Relaxed structures: R-3c Ga2O3(01-12) on Fd-3m Ca2Ta2O7(100)

2 cells of Ga2O3(01-12) on 1 of Ca2Ta2O7(100), with [20-2-1] along [011]; the film is strained by +4.4% and −2.1% in the plane and −0.9% along its normal. The learned potential PET-MAD placed the film on the substrate, for up to three pairs of terminations. DFT then relaxed up to 6 Å on each side of the interface, with the rest of the substrate held and the rest of the film rigid, and the same atoms of each slab alone.

The interface (14 Ca, 40 Ga, 109 O and 14 Ta atoms), relaxed in r2SCAN+rVV10:
177
Lattice="7.3624 0 0 0 7.3624 0 0 0 51.2" pbc="T T F"
O 6.198 1.762 6.65
Ca 4.042 1.666 7.97
Ta 7.317 1.799 8.061
O 0.443 3.461 8.535
O 1.456 0.627 8.596
O 6.111 5.891 9.149
O 3.702 3.273 9.203
O 5.98 1.492 9.32
O 3.764 0.005 9.693
Ca 5.628 3.789 10.235
Ta 5.646 7.126 10.334
Ta 1.981 0.118 10.423
Ca 1.924 3.752 10.39
O 0.133 7.338 11.071
O 2.256 1.55 11.55
O 2.337 5.907 11.479
O 0.037 3.694 11.675
O 5.164 5.869 11.721
O 5.15 1.343 11.774
O 3.668 3.697 12.292
Ca 7.352 1.842 12.934
Ta 3.79 1.857 12.934
Ta 3.693 5.524 12.986
Ca 7.355 5.497 12.985
O 3.681 0 13.665
O 0 0 14.26
O 2.261 2.261 14.26
O 5.101 2.261 14.26
O 2.261 5.101 14.26
O 5.101 5.101 14.26
O 0 3.681 14.855
Ca 1.841 0 15.561
Ca 5.522 0 15.561
Ta 1.841 3.681 15.561
Ta 5.522 3.681 15.561
O 3.681 3.681 16.268
O 3.681 0 16.863
O 1.42 2.261 16.863
O 5.943 2.261 16.863
O 1.42 5.101 16.863
O 5.943 5.101 16.863
O 0 0 17.458
Ta 0 1.841 18.164
Ca 3.681 1.841 18.164
Ta 0 5.522 18.164
Ca 3.681 5.522 18.164
O 0 3.681 18.871
O 1.42 1.42 19.466
O 5.943 1.42 19.466
O 3.681 3.681 19.466
O 1.42 5.943 19.466
O 5.943 5.943 19.466
O 3.681 0 20.061
Ta 5.514 7.331 20.744
Ca 1.863 3.734 20.799
Ca 5.52 3.742 20.767
Ta 1.843 7.271 20.785
O 7.352 0.008 21.42
O 2.291 5.931 22.015
O 5.114 5.922 22.026
O 2.156 1.479 22.129
O 7.358 3.743 22.085
O 5.17 1.358 22.218
O 3.782 3.594 22.576
Ca 7.319 1.759 23.088
Ta 3.613 1.766 23.263
Ta 3.858 5.423 23.476
Ca 7.34 5.58 23.459
O 3.588 7.321 24.021
O 0.381 0.151 24.394
O 2.255 4.744 24.457
O 5.161 5.003 24.631
O 3.272 2.375 25.056
Ca 1.842 0.291 25.853
Ta 2.361 3.835 26.135
O 0.939 2.698 26.435
O 1.568 5.467 26.713
O 3.673 3.867 27.671
O 0.095 0.259 27.991
O 2.635 1.283 28.021
O 6.188 5.048 28.07
Ga 0.764 2.027 28.242
Ga 0.596 5.802 28.243
Ga 4.308 2.101 28.437
Ga 4.481 5.672 28.473
O 6.103 2.373 28.928
O 4.744 0.126 28.977
O 1.014 3.764 29.048
O 2.536 5.971 29.083
Ga 6.488 0.4 29.739
Ga 2.654 0.38 29.788
Ga 6.44 4.087 29.759
Ga 2.639 4.112 29.914
O 0.942 1.22 30.19
O 3.497 2.371 30.175
O 4.583 4.802 30.192
O 7.24 5.995 30.183
O 5.956 1.082 31.523
O 7.053 3.659 31.545
O 3.387 7.349 31.534
O 2.255 4.788 31.615
Ga 0.459 1.878 31.909
Ga 4.188 1.857 31.899
Ga 0.466 5.555 31.924
Ga 4.151 5.563 31.918
O 2.199 2.149 32.657
O 4.435 3.589 32.668
O 5.876 5.832 32.658
O 0.752 7.278 32.676
Ga 2.484 0.182 33.401
Ga 6.139 0.199 33.405
Ga 2.458 3.88 33.405
Ga 6.165 3.863 33.401
O 4.358 0.975 33.742
O 6.937 2.073 33.736
O 0.677 4.656 33.742
O 3.255 5.754 33.736
O 2.045 0.859 35.158
O 3.149 3.439 35.157
O 5.726 4.54 35.158
O 6.83 7.121 35.157
Ga 0.258 1.632 35.493
Ga 3.917 1.653 35.492
Ga 0.236 5.334 35.492
Ga 3.939 5.313 35.493
O 5.643 1.928 36.243
O 0.529 3.367 36.243
O 1.962 5.609 36.243
O 4.21 7.048 36.243
Ga 2.26 3.639 37
Ga 5.915 3.656 37.004
Ga 2.234 7.337 37.004
Ga 5.941 7.32 37
O 0.453 0.751 37.34
O 3.031 1.849 37.334
O 4.134 4.432 37.34
O 6.713 5.53 37.334
O 5.502 0.634 38.756
O 6.606 3.216 38.755
O 1.821 4.316 38.756
O 2.925 6.897 38.755
Ga 0.012 1.429 39.091
Ga 3.715 1.408 39.092
Ga 0.034 5.089 39.092
Ga 3.693 5.11 39.091
O 1.738 1.704 39.842
O 3.986 3.143 39.842
O 5.419 5.385 39.842
O 0.305 6.825 39.842
Ga 2.024 3.425 40.593
Ga 5.708 3.422 40.593
Ga 2.027 7.103 40.593
Ga 5.705 7.106 40.593
O 3.921 0.507 40.959
O 6.472 1.641 40.96
O 0.24 4.189 40.959
O 2.791 5.322 40.96
O 1.56 0.446 42.3
O 2.73 2.96 42.3
O 5.241 4.127 42.3
O 6.411 6.641 42.3
Ga 3.515 1.122 42.742
Ga 7.085 1.234 42.741
Ga 7.196 4.803 42.742
Ga 3.404 4.915 42.741
O 5.205 1.579 43.531
O 0.181 2.924 43.527
O 1.524 5.26 43.531
O 3.862 6.605 43.527
Ga 1.964 2.985 44.085
Ga 5.266 3.363 44.085
Ga 5.645 6.667 44.085
Ga 1.585 7.045 44.085
O 7.216 0.244 44.53
O 2.525 1.252 44.531
O 3.534 3.925 44.53
O 6.206 4.933 44.531

The strained slab of R-3c Ga2O3(01-12) alone (40 Ga and 60 O atoms), relaxed in r2SCAN+rVV10:
100
Lattice="7.3624 0 0 0 7.3624 0 0 0 30.24" pbc="T T F"
O 7.322 0.338 6.861
O 2.62 1.36 6.861
O 3.641 4.019 6.861
O 6.301 5.041 6.861
Ga 0.888 1.921 7.294
Ga 4.203 2.288 7.294
Ga 4.569 5.602 7.294
Ga 0.521 5.969 7.294
O 4.636 0.028 7.846
O 5.991 2.355 7.847
O 0.955 3.709 7.846
O 2.31 6.037 7.847
Ga 2.755 0.369 8.634
Ga 6.33 0.472 8.633
Ga 6.436 4.05 8.634
Ga 2.65 4.154 8.633
O 0.933 1.165 9.082
O 3.447 2.333 9.081
O 4.614 4.847 9.082
O 7.128 6.014 9.082
O 5.922 1.09 10.409
O 7.055 3.641 10.41
O 2.241 4.771 10.409
O 3.373 7.322 10.41
Ga 0.462 1.862 10.785
Ga 4.148 1.864 10.784
Ga 0.467 5.545 10.784
Ga 4.144 5.544 10.785
O 2.187 2.137 11.546
O 4.42 3.587 11.545
O 5.869 5.819 11.546
O 0.739 7.268 11.545
Ga 2.474 0.172 12.266
Ga 6.129 0.189 12.271
Ga 2.448 3.87 12.271
Ga 6.155 3.853 12.266
O 4.348 0.965 12.607
O 6.927 2.063 12.601
O 0.667 4.646 12.607
O 3.245 5.744 12.601
O 2.035 0.849 14.023
O 3.139 3.43 14.022
O 5.716 4.53 14.023
O 6.82 7.111 14.022
Ga 0.248 1.622 14.358
Ga 3.907 1.643 14.358
Ga 0.226 5.324 14.358
Ga 3.929 5.303 14.358
O 5.633 1.918 15.108
O 0.519 3.357 15.109
O 1.952 5.599 15.108
O 4.2 7.039 15.109
Ga 2.25 3.629 15.865
Ga 5.905 3.646 15.869
Ga 2.224 7.327 15.869
Ga 5.931 7.31 15.865
O 0.443 0.741 16.206
O 3.021 1.839 16.2
O 4.124 4.422 16.206
O 6.703 5.52 16.2
O 5.492 0.625 17.622
O 6.596 3.206 17.621
O 1.811 4.306 17.622
O 2.914 6.887 17.621
Ga 0.002 1.419 17.956
Ga 3.705 1.398 17.957
Ga 0.024 5.079 17.957
Ga 3.683 5.101 17.956
O 1.728 1.694 18.707
O 3.976 3.133 18.707
O 5.409 5.375 18.707
O 0.295 6.815 18.707
Ga 2.014 3.415 19.458
Ga 5.698 3.412 19.458
Ga 2.017 7.093 19.458
Ga 5.695 7.096 19.458
O 3.911 0.498 19.824
O 6.462 1.631 19.825
O 0.23 4.179 19.824
O 2.78 5.313 19.825
O 1.55 0.436 21.165
O 2.72 2.95 21.166
O 5.231 4.117 21.165
O 6.401 6.631 21.166
Ga 3.505 1.112 21.607
Ga 7.075 1.224 21.606
Ga 7.186 4.793 21.607
Ga 3.394 4.906 21.606
O 5.195 1.569 22.396
O 0.171 2.914 22.392
O 1.514 5.25 22.396
O 3.852 6.595 22.392
Ga 1.954 2.975 22.951
Ga 5.256 3.353 22.95
Ga 5.635 6.657 22.951
Ga 1.575 7.035 22.95
O 7.206 0.234 23.396
O 2.515 1.242 23.397
O 3.524 3.916 23.396
O 6.196 4.923 23.397
